Relaxed structures from a DFT study of the aqueous equilibrium [SbCl2(OH)(H2O)] ⇌ [SbCl2(OH)2]⁻ + H⁺

They can include metastable forms and fragments. Learned potentials proposed many of the starting structures.

A dissolved species (2 Cl, 3 H, 2 O and 1 Sb atoms, singlet), relaxed in B3LYP-D4 in a continuum of water:
8
pbc="F F F"
Sb -0.009 -1.053 -0.156
Cl -1.853 -2.309 -1.305
Cl -1.51 -0.291 1.629
O -0.313 0.521 -1.355
O 1.612 0.694 0.694
H -1.117 0.418 -1.893
H 1.977 0.447 1.561
H 1.213 1.572 0.826

A dissolved species (2 Cl, 1 H, 1 O and 1 Sb atoms, singlet), relaxed in B3LYP-D4 in a continuum of water:
5
pbc="F F F"
Sb -0.863 -0.74 -0.121
Cl 0.092 -0.607 2.118
Cl -1.518 1.606 -0.153
O 0.86 -0.489 -1.086
H 1.43 0.229 -0.758

A dissolved species (2 Cl, 5 H, 3 O and 1 Sb atoms, singlet), relaxed in B3LYP-D4 in a continuum of water:
11
pbc="F F F"
Sb 0.039 -0.601 -0.208
Cl -0.26 1.319 -2.038
Cl 0.274 -2.084 1.904
O -2.346 -0.615 0.145
O -0.002 0.916 1.099
O 2.424 -0.216 -0.151
H -2.7 0.279 0.305
H -0.106 1.751 0.609
H -2.833 -0.956 -0.626
H 2.866 -0.523 -0.963
H 2.643 0.729 -0.075

A dissolved species (2 Cl, 3 H, 2 O and 1 Sb atoms, singlet), relaxed in B3LYP-D4 in a continuum of water:
8
pbc="F F F"
Sb 1.001 -0.109 0.345
Cl 2.223 -2.297 0.463
Cl -0.416 -0.688 2.259
O -0.674 1.796 0.059
O -0.239 -0.855 -1.041
H -0.123 -1.813 -1.159
H -1.48 1.496 -0.396
H -0.291 2.469 -0.529

A dissolved species (2 Cl, 5 H, 3 O and 1 Sb atoms, singlet), relaxed in B3LYP-D4 in a continuum of water:
11
pbc="F F F"
Sb -0.704 0.422 -0.678
Cl -0.37 -0.106 -3.116
Cl -3.159 0.047 -0.794
O -0.517 -1.507 -0.148
O 1.93 0.085 -0.543
O -1.05 0.634 1.949
H -0.433 1.299 2.298
H 2.359 0.361 -1.37
H 0.429 -1.723 -0.081
H -0.765 -0.203 2.353
H 2.281 0.691 0.131

A dissolved species (2 Cl, 5 H, 3 O and 1 Sb atoms, singlet), relaxed in B3LYP-D4 in a continuum of water:
11
pbc="F F F"
Sb -0.719 0.525 -0.618
Cl -0.619 0.079 -3.093
Cl -3.202 0.126 -0.532
O -0.318 -1.408 -0.245
O 1.932 0.581 -0.656
O -0.705 0.369 1.949
H -0.145 1.073 2.316
H 2.248 1.304 -0.089
H -0.455 -1.962 -1.032
H -0.289 -0.46 2.238
H 2.272 -0.228 -0.239

A dissolved species with 12 outer waters (2 Cl, 27 H, 14 O and 1 Sb atoms, singlet), relaxed in B3LYP-D4 in a continuum of water:
44
pbc="F F F"
Sb 2.148 1.208 0.554
Cl 4.17 -0.249 1.381
Cl 1.692 1.903 2.833
O 0.109 2.331 0.023
O 0.931 -0.367 0.75
H 1.062 -1.035 0.016
H -0.393 1.799 -0.669
H 0.297 3.207 -0.422
O -1.635 -0.217 1.728
H -0.722 -0.265 1.35
H -1.761 0.74 1.935
O 0.468 4.572 -1.398
H -0.202 4.3 -2.076
H 0.108 5.374 -0.989
O -3.246 -0.227 -0.48
H -2.706 -0.326 0.344
H -3.41 -1.13 -0.789
O -1.396 3.505 -3.088
H -1.402 2.586 -2.722
H -1.138 3.409 -4.017
O -1.803 2.529 2.021
H -2.612 2.871 1.612
H -1.118 2.585 1.315
O 1.305 -2.283 -1.1
H 2.29 -2.326 -1.175
H 1.039 -3.053 -0.538
O -1.338 -1.806 3.926
H -1.548 -1.218 3.157
H -1.972 -2.536 3.867
O 0.681 -4.212 0.741
H 0.797 -3.599 1.514
H -0.251 -4.477 0.765
O -1.259 1.058 -1.856
H -0.744 0.354 -2.328
H -2.023 0.592 -1.433
O 4.049 -2.239 -1.157
H 4.198 -1.606 -0.424
H 4.421 -1.802 -1.94
O 0.184 -0.867 -3.124
H -0.357 -1.432 -3.695
H 0.548 -1.47 -2.429
O 1.119 -2.356 2.707
H 0.283 -2.237 3.214
H 1.137 -1.584 2.097

A dissolved species with 12 outer waters (2 Cl, 29 H, 15 O and 1 Sb atoms, singlet), relaxed in B3LYP-D4 in a continuum of water:
47
pbc="F F F"
Sb -0.166 2.453 -0.871
Cl 0.769 3.004 -3.27
Cl -2.617 2.527 -1.674
O -0.135 0.489 -1.345
O 2.167 1.98 -0.156
O -0.932 1.532 1.142
H -0.539 1.933 1.963
H 2.324 2.391 0.737
H 0.204 0.292 -2.259
H -1.015 0.549 1.296
H 2.274 1.007 -0.041
O -0.136 0.426 5.025
H -0.233 0.609 5.971
H -0.989 -0.001 4.75
O 0.907 -2.532 1.635
H 1.381 -1.98 0.961
H 0.83 -3.412 1.236
O 0.905 -0.177 -3.759
H 0.992 0.723 -4.119
H 0.234 -0.649 -4.322
O -2.329 -1.012 -1.041
H -1.543 -0.418 -1.191
H -3.098 -0.424 -1.114
O -0.999 -1.512 -5.123
H -1.471 -2.032 -4.422
H -0.661 -2.173 -5.746
O -1.399 -1.075 1.568
H -1.839 -1.224 0.7
H -0.598 -1.659 1.583
O -2.41 -0.758 4.074
H -3.156 -0.14 4.04
H -2.145 -0.895 3.13
O -2.319 -2.807 -3.114
H -2.327 -2.185 -2.343
H -1.849 -3.594 -2.797
O 0.121 2.553 3.408
H 0.041 1.809 4.068
H -0.382 3.293 3.78
O 2.51 3.171 2.239
H 3.243 2.816 2.764
H 1.692 2.951 2.749
O 1.951 -0.779 -0.145
H 1.103 -0.428 -0.516
H 2.437 -1.092 -0.945
O 3.025 -1.494 -2.591
H 2.327 -1.015 -3.099
H 3.853 -1.044 -2.816

A dissolved species (2 Cl, 2 H, 2 O and 1 Sb atoms, charge -1, singlet), relaxed in B3LYP-D4 in a continuum of water:
7
pbc="F F F"
Sb -0.745 -0.009 -0.624
Cl -1.418 -2.506 -0.508
Cl 0.413 2.413 -0.314
O -0.744 -0.068 1.406
O 1.156 -0.69 -0.847
H -0.421 0.787 1.739
H 1.759 0.073 -0.853

A dissolved species (2 Cl, 2 H, 2 O and 1 Sb atoms, charge -1, singlet), relaxed in B3LYP-D4 in a continuum of water:
7
pbc="F F F"
Sb -0.48 0.242 -0.756
Cl -1.442 -2.214 -0.562
Cl 0.786 2.544 -0.457
O -0.89 0.403 1.227
O 1.34 -0.63 -0.52
H -1.326 -0.416 1.521
H 2.012 0.07 -0.453

A dissolved species (2 Cl, 2 H, 2 O and 1 Sb atoms, charge -1, singlet), relaxed in B3LYP-D4 in a continuum of water:
7
pbc="F F F"
Sb 0.908 -0.147 -0.073
Cl 1.035 1.512 1.982
Cl 0.189 -1.706 -2.08
O -0.324 1.226 -0.924
O -0.54 -1.091 0.995
H -0.359 2.014 -0.355
H -0.909 -1.81 0.455

A dissolved species with 12 outer waters (2 Cl, 26 H, 14 O and 1 Sb atoms, charge -1, singlet), relaxed in B3LYP-D4 in a continuum of water:
43
pbc="F F F"
Sb -2.621 0.609 -0.208
Cl -3.06 -2.137 -0.372
Cl -2.198 3.214 -0.138
O -2.525 0.488 1.784
O -0.628 0.299 -0.377
H -1.813 1.069 2.174
H -0.368 0.271 -1.335
O -0.301 3.106 -2.827
H 0.553 3.344 -2.388
H -0.953 3.164 -2.101
O -0.959 -2.177 -2.844
H -1.597 -2.187 -2.101
H -0.73 -1.23 -2.965
O -0.502 1.916 2.946
H 0.077 2.127 2.182
H -0.056 1.137 3.352
O -1.105 -3.415 1.807
H -1.703 -3.187 1.066
H -1.439 -2.839 2.537
O 1.173 2.022 0.661
H 1.9 1.451 0.955
H 0.511 1.401 0.256
O 2.038 3.55 -1.448
H 1.772 3.035 -0.645
H 2.154 4.46 -1.138
O 1.541 -2.912 -1.96
H 1.881 -3.587 -2.566
H 0.62 -2.727 -2.273
O 2.636 -0.408 -2.308
H 2.338 -1.345 -2.193
H 3.313 -0.442 -3
O 0.102 0.394 -3.007
H -0.031 1.374 -3.036
H 1.065 0.238 -2.858
O 0.815 -1.467 1.198
H 0.21 -2.229 1.349
H 0.294 -0.856 0.627
O 0.645 -0.478 3.714
H 0.819 -0.832 2.799
H 1.449 -0.639 4.229
O -1.974 -1.514 3.632
H -1.077 -1.196 3.87
H -2.267 -0.864 2.951
